Relaxed structures from a DFT study of P on Si's site in SiC (P63mc); 4H polytype, quasi-cubic (k) Si site

They can include metastable forms, forms that only their symmetry keeps from distorting, and reference structures, such as a clean host or a free molecule. Many lattices were held, and may come from another functional.

A supercell with the defect (36 C, 1 P and 35 Si atoms, charge +1), relaxed in r2SCAN:
72
Lattice="9.228 0 0 4.614 7.9917 0 0 0 10.0714" pbc="T T T"
Si 4.61 2.662 0.006
Si 7.695 2.676 0.011
Si 10.754 2.676 0.011
Si 6.165 5.326 0.011
Si 9.225 5.326 0.007
Si 12.284 5.326 0.011
Si 7.695 7.975 0.011
Si 10.754 7.975 0.011
P 13.838 7.989 0.003
C 0 -0.001 1.822
C 3.078 0.001 1.888
C 6.15 0 1.888
C 1.54 2.664 1.888
C 4.614 2.663 1.888
C 7.688 2.664 1.888
C 3.076 5.325 1.888
C 6.152 5.325 1.888
C 9.228 5.327 1.892
Si 3.081 1.779 2.523
Si 6.152 1.779 2.523
Si 9.23 1.795 2.511
Si 4.616 4.438 2.523
Si 7.694 4.443 2.527
Si 10.766 4.443 2.527
Si 6.169 7.097 2.511
Si 9.23 7.103 2.527
Si 12.292 7.097 2.511
C 3.082 1.782 4.413
C 6.158 1.782 4.413
C 9.234 1.776 4.4
C 4.62 4.445 4.413
C 7.695 4.445 4.418
C 10.773 4.445 4.418
C 6.153 7.112 4.4
C 9.234 7.11 4.418
C 12.315 7.113 4.4
Si 0.003 0.003 5.024
Si 3.078 0.006 5.034
Si 6.156 0.006 5.034
Si 1.542 2.665 5.034
Si 4.617 2.667 5.035
Si 7.691 2.665 5.034
Si 3.082 5.331 5.034
Si 6.152 5.331 5.034
Si 9.231 5.331 5.039
C 0 0 6.913
C 3.073 0 6.929
C 6.156 0 6.929
C 1.537 2.66 6.929
C 4.614 2.664 6.922
C 7.692 2.66 6.929
C 3.078 5.331 6.929
C 6.15 5.331 6.929
C 9.228 5.328 6.926
Si 1.528 0.881 7.538
Si 4.612 0.888 7.548
Si 7.695 0.881 7.538
Si 3.076 3.548 7.548
Si 6.148 3.548 7.548
Si 4.612 6.222 7.538
Si 9.226 3.552 7.553
Si 7.69 6.212 7.553
Si 10.762 6.212 7.553
C 4.607 0.886 9.445
C 3.072 3.545 9.445
C 6.143 3.545 9.445
C 9.222 3.549 9.448
C 7.686 6.209 9.448
C 10.757 6.209 9.448
C 1.481 0.853 9.468
C 7.734 0.853 9.468
C 4.607 6.269 9.468

A supercell with the defect (128 C, 1 P and 127 Si atoms, charge +1), relaxed in r2SCAN:
256
Lattice="12.304 0 0 6.152 10.6556 0 0 0 20.1428" pbc="T T T"
Si 4.614 2.663 0.003
Si 7.688 2.663 0.003
Si 10.774 2.677 0.01
Si 13.832 2.676 0.01
Si 6.151 5.325 0.003
Si 9.229 5.328 0.002
Si 12.303 5.333 0.003
Si 15.377 5.328 0.002
Si 7.705 7.991 0.01
Si 10.77 7.988 0.003
Si 13.836 7.988 0.003
Si 16.901 7.992 0.01
Si 9.234 10.64 0.01
Si 15.372 10.64 0.01
P 6.151 10.654 0.002
Si 12.303 10.653 0.002
C 0 0 1.821
C 3.077 0.001 1.887
C 6.152 0.001 1.887
C 9.226 0.001 1.887
C 1.539 2.665 1.887
C 4.614 2.664 1.888
C 7.689 2.664 1.888
C 10.764 2.665 1.887
C 3.077 5.327 1.887
C 6.152 5.327 1.888
C 9.227 5.327 1.887
C 12.304 5.328 1.888
C 4.614 7.99 1.887
C 7.69 7.99 1.887
C 10.766 7.991 1.888
C 13.842 7.991 1.888
Si 3.081 1.779 2.523
Si 6.153 1.777 2.523
Si 9.224 1.779 2.523
Si 12.304 1.794 2.513
Si 4.615 4.44 2.523
Si 7.69 4.44 2.523
Si 10.766 4.446 2.523
Si 13.843 4.446 2.523
Si 6.153 7.099 2.523
Si 9.233 7.101 2.523
Si 12.305 7.104 2.523
Si 15.376 7.101 2.523
Si 7.706 9.759 2.513
Si 10.771 9.766 2.523
Si 13.838 9.766 2.523
Si 16.904 9.759 2.514
C 3.079 1.778 4.41
C 6.154 1.778 4.412
C 9.229 1.778 4.41
C 12.306 1.771 4.399
C 4.616 4.442 4.412
C 7.692 4.442 4.412
C 10.768 4.441 4.412
C 13.844 4.441 4.412
C 6.154 7.105 4.41
C 9.23 7.106 4.412
C 12.306 7.106 4.413
C 15.382 7.106 4.412
C 7.686 9.773 4.399
C 10.767 9.769 4.412
C 13.844 9.769 4.412
C 16.926 9.773 4.399
Si 0.001 0.001 5.037
Si 3.077 0.002 5.035
Si 6.153 0.002 5.039
Si 9.229 0.003 5.035
Si 1.54 2.664 5.035
Si 4.616 2.665 5.039
Si 7.69 2.665 5.039
Si 10.765 2.664 5.035
Si 3.078 5.328 5.039
Si 6.153 5.327 5.039
Si 9.228 5.328 5.039
Si 12.305 5.329 5.04
Si 4.616 7.991 5.035
Si 7.69 7.991 5.035
Si 10.767 7.992 5.04
Si 13.843 7.992 5.04
C 0 0 6.92
C 3.075 -0.001 6.92
C 6.152 0 6.923
C 9.23 -0.001 6.92
C 1.537 2.663 6.92
C 4.614 2.664 6.923
C 7.69 2.664 6.923
C 10.768 2.663 6.92
C 3.076 5.328 6.923
C 6.152 5.328 6.923
C 9.229 5.328 6.923
C 12.304 5.328 6.924
C 4.614 7.994 6.92
C 7.69 7.994 6.92
C 10.766 7.992 6.924
C 13.842 7.992 6.924
Si 1.537 0.887 7.554
Si 4.613 0.887 7.554
Si 7.689 0.887 7.554
Si 10.765 0.887 7.554
Si 3.075 3.551 7.554
Si 6.151 3.551 7.556
Si 9.228 3.551 7.554
Si 12.303 3.552 7.555
Si 4.613 6.215 7.554
Si 7.689 6.215 7.554
Si 10.765 6.215 7.556
Si 13.841 6.215 7.556
Si 6.151 8.879 7.554
Si 9.228 8.879 7.555
Si 12.303 8.879 7.556
Si 15.379 8.879 7.555
C 1.536 0.886 9.446
C 4.612 0.886 9.447
C 7.688 0.886 9.447
C 10.764 0.886 9.446
C 12.302 3.55 9.447
C 3.073 3.55 9.447
C 6.15 3.55 9.448
C 9.226 3.55 9.447
C 4.612 6.214 9.447
C 7.688 6.214 9.447
C 10.764 6.214 9.449
C 13.84 6.214 9.449
C 6.15 8.878 9.446
C 9.226 8.878 9.447
C 12.302 8.878 9.449
C 15.378 8.878 9.447
Si -0.001 -0.001 10.07
Si 3.075 -0.001 10.07
Si 9.227 -0.001 10.07
Si 1.537 2.663 10.07
Si 4.613 2.663 10.07
Si 7.689 2.663 10.07
Si 10.765 2.663 10.07
Si 3.075 5.327 10.071
Si 6.151 5.327 10.07
Si 9.227 5.327 10.071
Si 12.303 5.327 10.072
Si 4.613 7.991 10.07
Si 7.689 7.991 10.07
Si 10.765 7.991 10.072
Si 13.841 7.991 10.072
Si 12.303 10.654 10.071
C 0 0 11.959
C 3.076 0 11.959
C 6.152 0 11.96
C 9.228 0 11.959
C 1.538 2.664 11.959
C 4.613 2.664 11.959
C 7.69 2.664 11.959
C 10.766 2.664 11.959
C 3.076 5.328 11.96
C 6.152 5.328 11.959
C 9.228 5.328 11.96
C 12.304 5.327 11.961
C 4.614 7.991 11.959
C 7.69 7.991 11.959
C 10.765 7.992 11.961
C 13.842 7.992 11.961
Si 3.077 1.777 12.588
Si 6.153 1.777 12.588
Si 9.229 1.777 12.588
Si 12.305 1.777 12.586
Si 4.615 4.44 12.588
Si 7.691 4.44 12.588
Si 10.766 4.44 12.589
Si 13.843 4.44 12.589
Si 6.153 7.104 12.588
Si 9.228 7.104 12.589
Si 12.305 7.104 12.589
Si 15.381 7.104 12.589
Si 7.691 9.768 12.586
Si 10.766 9.769 12.589
Si 13.843 9.769 12.589
Si 16.918 9.768 12.586
C 3.078 1.778 14.485
C 6.154 1.778 14.484
C 9.23 1.778 14.485
C 12.306 1.778 14.483
C 4.616 4.441 14.484
C 7.692 4.442 14.484
C 10.768 4.441 14.487
C 13.844 4.441 14.487
C 6.154 7.106 14.485
C 9.229 7.106 14.487
C 12.306 7.106 14.485
C 15.383 7.106 14.487
C 7.693 9.769 14.483
C 10.767 9.77 14.487
C 13.845 9.77 14.487
C 16.919 9.769 14.483
Si 0.001 0.001 15.092
Si 3.076 0.002 15.104
Si 6.153 0.002 15.105
Si 9.229 0.002 15.104
Si 1.539 2.664 15.104
Si 4.616 2.665 15.103
Si 7.69 2.665 15.103
Si 10.766 2.664 15.104
Si 3.078 5.328 15.105
Si 6.153 5.328 15.103
Si 9.228 5.328 15.105
Si 12.305 5.329 15.105
Si 4.616 7.992 15.104
Si 7.69 7.992 15.104
Si 10.767 7.993 15.105
Si 13.843 7.993 15.105
C 0 0 16.986
C 3.073 0.001 17.002
C 6.152 0.001 16.997
C 9.232 0.001 17.002
C 1.537 2.661 17.002
C 4.614 2.664 16.995
C 7.69 2.664 16.994
C 10.767 2.661 17.002
C 3.077 5.328 16.997
C 6.152 5.328 16.994
C 9.228 5.328 16.997
C 12.304 5.328 16.996
C 4.617 7.994 17.002
C 7.688 7.994 17.002
C 10.766 7.992 16.996
C 13.843 7.992 16.996
Si 1.529 0.883 17.609
Si 4.613 0.89 17.622
Si 7.689 0.89 17.622
Si 10.773 0.883 17.608
Si 3.077 3.55 17.622
Si 6.151 3.551 17.623
Si 9.225 3.55 17.622
Si 12.303 3.555 17.624
Si 4.615 6.214 17.622
Si 7.688 6.214 17.622
Si 10.765 6.215 17.624
Si 13.842 6.215 17.624
Si 6.151 8.888 17.608
Si 9.23 8.877 17.624
Si 12.303 8.879 17.624
Si 15.377 8.878 17.624
C 1.482 0.855 19.54
C 4.601 0.888 19.518
C 7.698 0.888 19.518
C 10.818 0.855 19.54
C 3.07 3.54 19.518
C 6.15 3.55 19.519
C 9.229 3.541 19.518
C 12.302 3.553 19.52
C 4.618 6.222 19.518
C 7.682 6.222 19.518
C 10.764 6.214 19.519
C 13.841 6.214 19.519
C 6.15 8.94 19.54
C 9.228 8.876 19.52
C 12.302 8.879 19.519
C 15.376 8.877 19.52

A supercell with the defect (36 C, 1 P and 35 Si atoms, charge +1), relaxed in HSE06 with r2SCAN's correction to the forces for the k-mesh:
72
Lattice="9.2062 0 0 4.6031 7.9728 0 0 0 10.0483" pbc="T T T"
Si 4.6 2.655 0.006
Si 7.677 2.669 0.01
Si 10.729 2.669 0.01
Si 6.15 5.313 0.01
Si 9.203 5.313 0.006
Si 12.255 5.313 0.01
Si 7.676 7.956 0.01
Si 10.729 7.956 0.01
P 13.806 7.971 0.002
C 0 -0.001 1.815
C 3.071 0.001 1.884
C 6.135 0.001 1.884
C 1.536 2.658 1.884
C 4.603 2.657 1.884
C 7.669 2.658 1.884
C 3.069 5.312 1.884
C 6.137 5.312 1.884
C 9.206 5.314 1.888
Si 3.074 1.775 2.518
Si 6.137 1.775 2.518
Si 9.209 1.789 2.505
Si 4.605 4.428 2.518
Si 7.676 4.432 2.521
Si 10.741 4.432 2.521
Si 6.154 7.081 2.505
Si 9.208 7.086 2.521
Si 12.263 7.081 2.505
C 3.075 1.778 4.403
C 6.143 1.778 4.403
C 9.212 1.771 4.39
C 4.609 4.435 4.403
C 7.677 4.435 4.408
C 10.747 4.435 4.408
C 6.138 7.096 4.39
C 9.212 7.094 4.408
C 12.286 7.096 4.39
Si 0.003 0.003 5.013
Si 3.07 0.006 5.022
Si 6.142 0.006 5.022
Si 1.539 2.658 5.022
Si 4.606 2.661 5.023
Si 7.673 2.658 5.022
Si 3.074 5.318 5.022
Si 6.137 5.318 5.022
Si 9.209 5.318 5.027
C 0 0 6.898
C 3.065 0 6.913
C 6.142 0 6.913
C 1.533 2.654 6.913
C 4.604 2.657 6.906
C 7.674 2.654 6.913
C 3.071 5.318 6.913
C 6.136 5.318 6.913
C 9.207 5.315 6.91
Si 1.525 0.879 7.522
Si 4.601 0.886 7.531
Si 7.677 0.879 7.522
Si 3.069 3.54 7.531
Si 6.133 3.54 7.531
Si 9.204 3.543 7.536
Si 4.601 6.207 7.522
Si 7.672 6.198 7.536
Si 10.736 6.198 7.536
C 1.475 0.85 9.447
C 4.597 0.884 9.423
C 7.718 0.85 9.447
C 3.065 3.537 9.423
C 6.129 3.537 9.423
C 9.2 3.54 9.427
C 7.667 6.195 9.427
C 10.732 6.195 9.427
C 4.596 6.257 9.447

A supercell with the defect (36 C, 1 P and 35 Si atoms, charge +1), relaxed in PBEsol with r2SCAN's correction to the forces for the k-mesh:
72
Lattice="9.2371 0 0 4.6185 7.9995 0 0 0 10.0796" pbc="T T T"
Si 4.615 2.664 0.005
Si 7.702 2.678 0.01
Si 10.765 2.678 0.01
Si 6.17 5.331 0.01
Si 9.233 5.331 0.006
Si 12.296 5.331 0.01
Si 7.702 7.983 0.01
Si 10.765 7.983 0.01
P 13.852 7.997 0.002
C 4.618 7.999 1.822
C 3.081 0.001 1.89
C 6.156 0.001 1.89
C 1.542 2.667 1.89
C 4.618 2.666 1.89
C 7.695 2.667 1.89
C 3.079 5.329 1.89
C 6.158 5.329 1.89
C 9.237 5.332 1.894
Si 3.084 1.781 2.525
Si 6.158 1.781 2.525
Si 9.239 1.795 2.513
Si 4.621 4.443 2.525
Si 7.702 4.447 2.529
Si 10.777 4.447 2.529
Si 6.174 7.104 2.513
Si 9.239 7.11 2.529
Si 12.305 7.104 2.513
C 3.086 1.784 4.416
C 6.164 1.784 4.416
C 9.243 1.778 4.404
C 7.703 4.45 4.422
C 4.625 4.45 4.416
C 10.784 4.45 4.422
C 6.159 7.12 4.404
C 9.243 7.118 4.422
C 12.328 7.12 4.404
Si 0.003 0.004 5.029
Si 3.08 0.006 5.038
Si 6.163 0.006 5.038
Si 1.544 2.668 5.038
Si 4.622 2.67 5.039
Si 7.699 2.668 5.038
Si 3.085 5.337 5.038
Si 6.158 5.337 5.038
Si 9.24 5.337 5.043
C 0.001 0 6.92
C 3.076 0 6.935
C 6.162 0 6.934
C 1.538 2.663 6.934
C 4.619 2.666 6.928
C 7.7 2.663 6.935
C 3.082 5.336 6.935
C 6.157 5.336 6.935
C 9.238 5.333 6.932
Si 1.53 0.882 7.546
Si 7.703 0.882 7.545
Si 4.616 6.228 7.546
Si 4.616 0.889 7.554
Si 3.079 3.552 7.554
Si 6.154 3.552 7.554
Si 9.235 3.555 7.559
Si 7.698 6.218 7.559
Si 10.772 6.218 7.559
C 1.481 0.853 9.476
C 4.611 0.887 9.452
C 7.743 0.853 9.476
C 3.075 3.549 9.452
C 6.149 3.548 9.452
C 9.23 3.552 9.456
C 7.693 6.215 9.456
C 10.768 6.215 9.456
C 4.611 6.277 9.476
